Relaxed structures: Pm-3n Nb3Te(100) on Pnma Ru2Si(001)

3 cells of Nb3Te(100) on 4 of Ru2Si(001), with [010] along [100]; the film is strained by +1.6% and +0.1% in the plane and −0.2% along its normal. The learned potential PET-MAD placed the film on the substrate, for up to three pairs of terminations. DFT then relaxed up to 6 Å on each side of the interface, with the rest of the substrate held and the rest of the film rigid, and the same atoms of each slab alone.

The interface (45 Nb, 64 Ru, 32 Si and 15 Te atoms), relaxed in r2SCAN+rVV10:
156
Lattice="0 5.2604 0 -16.0141 0 0 0 0 40.32" pbc="T T F"
Ru -13.012 4.013 6.95
Ru -9.009 4.013 6.95
Ru -5.005 4.013 6.95
Ru -1.002 4.013 6.95
Si -13.014 1.542 7.062
Si -9.01 1.542 7.062
Si -5.007 1.542 7.062
Si -1.003 1.542 7.062
Ru -15.011 5.18 7.726
Ru -11.007 5.18 7.726
Ru -7.003 5.18 7.726
Ru -3 5.18 7.726
Ru -15.016 2.482 8.223
Ru -11.012 2.482 8.223
Ru -7.009 2.482 8.223
Ru -3.005 2.482 8.223
Si -13.011 3.625 9.228
Si -9.008 3.625 9.228
Si -5.005 3.625 9.228
Si -1.001 3.625 9.228
Ru -13.012 0.874 9.404
Ru -9.008 0.874 9.404
Ru -5.005 0.874 9.404
Ru -1.002 0.874 9.404
Ru -15.013 4.379 10.285
Ru -11.01 4.379 10.285
Ru -7.006 4.379 10.285
Ru -3.003 4.379 10.285
Si -15.014 1.576 10.577
Si -11.01 1.576 10.577
Si -7.006 1.576 10.577
Si -3.003 1.576 10.577
Ru -13.013 2.708 11.453
Ru -9.009 2.708 11.453
Ru -5.006 2.708 11.453
Ru -1.002 2.708 11.453
Ru -13.011 0.074 11.98
Ru -9.008 0.074 11.98
Ru -5.004 0.074 11.98
Ru -1.001 0.074 11.98
Si -15.013 4.206 12.827
Si -11.01 4.206 12.827
Si -7.006 4.206 12.827
Si -3.003 4.206 12.827
Ru -15.013 1.753 13.065
Ru -11.01 1.753 13.065
Ru -7.006 1.753 13.065
Ru -3.003 1.753 13.065
Ru -13.011 3.508 14.033
Ru -9.008 3.508 14.033
Ru -5.004 3.508 14.033
Ru -1.001 3.508 14.033
Si -13.011 1.054 14.271
Si -9.008 1.054 14.271
Si -5.004 1.054 14.271
Si -1.001 1.054 14.271
Ru -15.013 5.186 15.118
Ru -11.01 5.186 15.118
Ru -7.006 5.186 15.118
Ru -3.003 5.186 15.118
Ru -3.015 2.565 15.613
Ru -14.991 2.564 15.705
Ru -10.987 2.609 15.665
Ru -7.03 2.588 15.727
Si -0.911 3.764 16.448
Si -13.042 3.734 16.535
Si -5.115 3.792 16.457
Si -8.933 3.767 16.581
Ru -13.001 0.888 16.732
Ru -5.049 0.867 16.743
Ru -0.945 0.875 16.676
Ru -9.015 0.9 16.761
Ru -2.974 4.342 17.566
Ru -11.01 4.434 17.727
Si -2.999 1.516 17.763
Si -11.029 1.665 17.868
Ru -14.994 4.42 17.917
Si -14.905 1.539 18.03
Si -7.102 1.602 17.996
Ru -7.04 4.487 18.139
Ru -5.038 2.781 18.628
Ru -0.948 2.657 18.654
Ru -12.972 2.787 18.856
Ru -9.081 2.787 18.887
Ru -1.28 0.077 19.215
Ru -12.847 0.205 19.407
Ru -9.23 0.235 19.416
Si -3.09 3.155 19.649
Ru -4.079 0.284 19.726
Si -11.01 4.156 20.276
Ru -6.79 1.376 20.418
Ru -11.021 1.765 20.448
Si -5.868 4.132 20.391
Ru -15.118 1.562 20.551
Si -0.092 3.888 20.566
Ru -1.728 1.777 20.99
Nb -8.281 3.983 21.136
Nb -13.614 3.984 21.224
Nb -2.569 4.55 21.634
Nb -5.556 0.169 22.721
Te -8.284 1.446 22.683
Nb -10.897 0.169 22.773
Te -13.537 1.474 22.768
Nb -10.919 2.83 22.782
Nb -5.681 2.862 22.8
Nb -0.177 0.221 22.902
Nb -0.213 2.873 22.984
Te -3.081 1.705 23.081
Nb -8.241 4.111 24.015
Nb -13.499 4.14 24.069
Nb -2.897 4.271 24.223
Nb -6.934 1.541 25.348
Nb -14.853 1.546 25.428
Nb -12.211 1.535 25.443
Nb -9.559 1.531 25.421
Te -10.872 4.159 25.409
Te -5.602 4.187 25.419
Nb -1.544 1.567 25.493
Te -0.192 4.203 25.49
Nb -4.279 1.554 25.555
Nb -13.524 4.176 26.727
Nb -8.242 4.171 26.705
Nb -2.899 4.189 26.781
Nb -10.888 0.234 28.052
Nb -5.55 0.234 28.052
Nb -0.212 0.234 28.052
Te -13.557 1.547 28.05
Te -8.219 1.547 28.05
Te -2.881 1.547 28.05
Nb -10.888 2.856 28.052
Nb -5.55 2.856 28.052
Nb -0.212 2.856 28.052
Nb -13.554 4.177 29.398
Nb -8.216 4.177 29.398
Nb -2.878 4.177 29.398
Te -10.885 4.175 30.563
Te -5.547 4.175 30.563
Te -0.209 4.175 30.563
Nb -14.885 1.547 30.695
Nb -12.226 1.545 30.695
Nb -9.547 1.547 30.695
Nb -6.888 1.545 30.695
Nb -4.209 1.547 30.695
Nb -1.55 1.545 30.695
Nb -13.553 4.172 32.078
Nb -8.215 4.172 32.078
Nb -2.877 4.172 32.078
Nb -10.887 0.171 33.057
Nb -5.549 0.171 33.057
Nb -0.211 0.171 33.057
Nb -10.885 2.924 33.059
Nb -5.547 2.924 33.059
Nb -0.209 2.924 33.059
Te -13.555 1.537 33.437
Te -8.217 1.537 33.437
Te -2.879 1.537 33.437

The strained slab of Pm-3n Nb3Te(100) alone (45 Nb and 15 Te atoms), relaxed in r2SCAN+rVV10:
60
Lattice="0 5.2604 0 -16.0141 0 0 0 0 25.6" pbc="T T F"
Nb -13.725 4.192 6.913
Nb -8.363 4.192 6.914
Nb -3.05 4.192 6.914
Te -13.527 1.562 7.948
Te -8.191 1.562 7.947
Te -2.852 1.562 7.948
Nb -10.877 0.199 8.145
Nb -5.542 0.201 8.146
Nb -0.201 0.2 8.144
Nb -10.876 2.924 8.145
Nb -5.542 2.923 8.146
Nb -0.201 2.924 8.145
Nb -13.584 4.192 9.377
Nb -8.247 4.192 9.378
Nb -2.908 4.192 9.377
Nb -14.901 1.562 10.641
Nb -9.563 1.562 10.641
Nb -4.224 1.562 10.643
Nb -12.257 1.562 10.651
Nb -6.92 1.562 10.651
Nb -1.582 1.562 10.653
Te -10.905 4.192 10.706
Te -5.566 4.192 10.706
Te -0.229 4.192 10.706
Nb -13.575 4.193 11.997
Nb -8.236 4.193 11.996
Nb -2.899 4.193 11.995
Nb -10.907 0.25 13.292
Nb -5.569 0.25 13.292
Nb -0.231 0.25 13.292
Te -13.576 1.563 13.291
Te -8.238 1.563 13.291
Te -2.9 1.563 13.291
Nb -10.907 2.872 13.293
Nb -5.569 2.872 13.293
Nb -0.231 2.872 13.293
Nb -13.573 4.193 14.638
Nb -8.235 4.193 14.638
Nb -2.897 4.193 14.638
Te -10.904 4.191 15.803
Te -5.566 4.191 15.803
Te -0.228 4.191 15.803
Nb -14.904 1.563 15.935
Nb -12.245 1.561 15.936
Nb -9.565 1.563 15.935
Nb -6.907 1.561 15.936
Nb -4.228 1.563 15.935
Nb -1.569 1.561 15.936
Nb -13.571 4.188 17.319
Nb -8.233 4.188 17.319
Nb -2.895 4.188 17.319
Nb -10.906 0.187 18.298
Nb -5.568 0.187 18.298
Nb -0.23 0.187 18.298
Nb -10.904 2.939 18.3
Nb -5.566 2.939 18.3
Nb -0.228 2.939 18.3
Te -13.574 1.553 18.678
Te -8.236 1.553 18.678
Te -2.898 1.553 18.678

The interface (45 Nb, 64 Ru, 32 Si and 15 Te atoms), relaxed in r2SCAN+rVV10:
156
Lattice="0 5.2604 0 -16.0141 0 0 0 0 40.32" pbc="T T F"
Ru -13.012 4.013 6.768
Ru -9.009 4.013 6.768
Ru -5.005 4.013 6.768
Ru -1.002 4.013 6.768
Si -13.014 1.542 6.881
Si -9.01 1.542 6.881
Si -5.007 1.542 6.881
Si -1.003 1.542 6.881
Ru -15.011 5.18 7.544
Ru -11.007 5.18 7.544
Ru -7.003 5.18 7.544
Ru -3 5.18 7.544
Ru -15.016 2.482 8.042
Ru -11.012 2.482 8.042
Ru -7.009 2.482 8.042
Ru -3.005 2.482 8.042
Si -13.011 3.625 9.046
Si -9.008 3.625 9.046
Si -5.005 3.625 9.046
Si -1.001 3.625 9.046
Ru -13.012 0.874 9.223
Ru -9.008 0.874 9.223
Ru -5.005 0.874 9.223
Ru -1.002 0.874 9.223
Ru -15.013 4.379 10.103
Ru -11.01 4.379 10.103
Ru -7.006 4.379 10.103
Ru -3.003 4.379 10.103
Si -15.014 1.576 10.395
Si -11.01 1.576 10.395
Si -7.006 1.576 10.395
Si -3.003 1.576 10.395
Ru -13.013 2.708 11.272
Ru -9.009 2.708 11.272
Ru -5.006 2.708 11.272
Ru -1.002 2.708 11.272
Ru -13.011 0.074 11.799
Ru -9.008 0.074 11.799
Ru -5.004 0.074 11.799
Ru -1.001 0.074 11.799
Si -15.013 4.206 12.646
Si -11.01 4.206 12.646
Si -7.006 4.206 12.646
Si -3.003 4.206 12.646
Ru -15.013 1.753 12.884
Ru -11.01 1.753 12.884
Ru -7.006 1.753 12.884
Ru -3.003 1.753 12.884
Ru -13.011 3.508 13.851
Ru -9.008 3.508 13.851
Ru -5.004 3.508 13.851
Ru -1.001 3.508 13.851
Si -13.011 1.054 14.089
Si -9.008 1.054 14.089
Si -5.004 1.054 14.089
Si -1.001 1.054 14.089
Ru -15.013 5.186 14.936
Ru -11.01 5.186 14.936
Ru -7.006 5.186 14.936
Ru -3.003 5.186 14.936
Ru -11.035 2.54 15.493
Ru -6.98 2.541 15.493
Ru -15.012 2.598 15.472
Ru -3.004 2.598 15.472
Si -9.008 3.588 16.347
Si -13.04 3.7 16.392
Si -4.976 3.7 16.392
Si -1.001 3.682 16.411
Ru -1.001 0.835 16.493
Ru -9.008 0.85 16.554
Ru -12.98 0.873 16.56
Ru -5.035 0.874 16.56
Ru -10.957 4.357 17.492
Ru -7.059 4.357 17.492
Si -15.007 1.624 17.634
Si -3.008 1.625 17.635
Ru -15.007 4.448 17.63
Ru -3.009 4.449 17.63
Si -10.967 1.496 17.85
Si -7.049 1.497 17.85
Ru -9.008 2.628 18.713
Ru -1 2.58 18.668
Ru -12.951 2.678 18.682
Ru -5.064 2.68 18.684
Ru -12.849 0.079 19.164
Ru -5.169 0.081 19.163
Ru -9.008 0.008 19.514
Ru -1 4.88 19.708
Si -14.868 3.58 19.795
Si -3.143 3.575 19.793
Si -11.023 3.939 19.781
Si -6.994 3.939 19.78
Ru -15.022 1.095 20.012
Ru -2.994 1.092 20.012
Ru -11.123 1.681 20.563
Ru -6.892 1.682 20.564
Nb -12.961 4.583 21.744
Nb -5.054 4.579 21.738
Te -9.008 1.939 22.029
Nb -15.706 4.609 22.103
Nb -10.301 4.574 22.131
Nb -7.713 4.574 22.131
Nb -2.31 4.608 22.103
Te -14.26 2.004 22.21
Te -3.756 2.002 22.21
Nb -1.001 1.92 23.149
Nb -11.654 1.904 23.223
Nb -6.362 1.904 23.223
Nb -9.008 0.618 24.633
Te -11.705 4.557 24.618
Te -6.31 4.557 24.618
Nb -14.335 0.631 24.667
Nb -3.679 0.631 24.667
Nb -9.008 3.232 24.661
Nb -14.344 3.273 24.693
Nb -3.671 3.273 24.693
Te -1 4.567 24.664
Nb -11.682 1.928 25.902
Nb -6.334 1.928 25.902
Nb -1.001 1.936 25.868
Te -14.346 1.925 27.238
Te -9.008 1.925 27.238
Te -3.67 1.925 27.238
Nb -15.679 4.555 27.237
Nb -13.011 4.558 27.236
Nb -10.341 4.555 27.237
Nb -7.673 4.558 27.236
Nb -5.003 4.555 27.237
Nb -2.336 4.558 27.236
Nb -11.677 1.926 28.545
Nb -6.339 1.926 28.545
Nb -1.001 1.926 28.545
Te -11.678 4.556 29.806
Te -6.34 4.556 29.806
Te -1.002 4.556 29.806
Nb -14.347 0.617 29.899
Nb -9.009 0.617 29.899
Nb -3.671 0.617 29.899
Nb -14.348 3.236 29.897
Nb -9.01 3.236 29.897
Nb -3.672 3.236 29.897
Nb -11.674 1.927 31.174
Nb -6.336 1.927 31.174
Nb -0.998 1.927 31.174
Nb -15.727 4.562 32.372
Nb -12.969 4.563 32.371
Nb -10.389 4.562 32.372
Nb -7.631 4.563 32.371
Nb -5.051 4.562 32.372
Nb -2.293 4.563 32.371
Te -14.347 1.931 32.66
Te -9.009 1.931 32.66
Te -3.671 1.931 32.66
Nb -11.68 1.926 33.604
Nb -6.342 1.926 33.604
Nb -1.004 1.926 33.604

The strained slab of Pm-3n Nb3Te(100) alone (45 Nb and 15 Te atoms), relaxed in r2SCAN+rVV10:
60
Lattice="0 5.2604 0 -16.0141 0 0 0 0 25.6" pbc="T T F"
Te -14.343 1.937 6.943
Te -9.005 1.937 6.943
Te -3.667 1.937 6.943
Nb -15.733 4.567 7.314
Nb -12.957 4.569 7.314
Nb -10.395 4.567 7.314
Nb -7.62 4.569 7.314
Nb -5.057 4.567 7.314
Nb -2.281 4.569 7.314
Nb -11.675 1.938 8.262
Nb -6.337 1.938 8.262
Nb -0.999 1.938 8.262
Nb -14.345 0.633 9.69
Nb -9.007 0.633 9.69
Nb -3.669 0.633 9.69
Nb -14.345 3.244 9.691
Nb -9.007 3.244 9.691
Nb -3.669 3.244 9.691
Te -11.676 4.568 9.773
Te -6.338 4.568 9.773
Te -1 4.568 9.773
Nb -11.676 1.938 10.947
Nb -6.338 1.938 10.947
Nb -1 1.938 10.947
Te -14.345 1.938 12.308
Te -9.007 1.938 12.308
Te -3.669 1.938 12.308
Nb -15.678 4.568 12.307
Nb -13.011 4.571 12.306
Nb -10.34 4.568 12.307
Nb -7.673 4.571 12.306
Nb -5.002 4.568 12.307
Nb -2.335 4.571 12.306
Nb -11.676 1.939 13.615
Nb -6.338 1.939 13.615
Nb -1 1.939 13.615
Te -11.677 4.569 14.876
Te -6.339 4.569 14.876
Te -1.001 4.569 14.876
Nb -14.346 0.63 14.969
Nb -9.008 0.63 14.969
Nb -3.67 0.63 14.969
Nb -14.348 3.249 14.967
Nb -9.009 3.249 14.967
Nb -3.671 3.249 14.967
Nb -11.674 1.94 16.244
Nb -6.336 1.94 16.244
Nb -0.998 1.94 16.244
Nb -15.726 4.575 17.442
Nb -12.968 4.576 17.442
Nb -10.388 4.575 17.442
Nb -7.63 4.576 17.442
Nb -5.05 4.575 17.442
Nb -2.292 4.576 17.442
Te -14.346 1.944 17.73
Te -9.008 1.944 17.73
Te -3.67 1.944 17.73
Nb -11.679 1.939 18.674
Nb -6.341 1.939 18.674
Nb -1.003 1.939 18.674
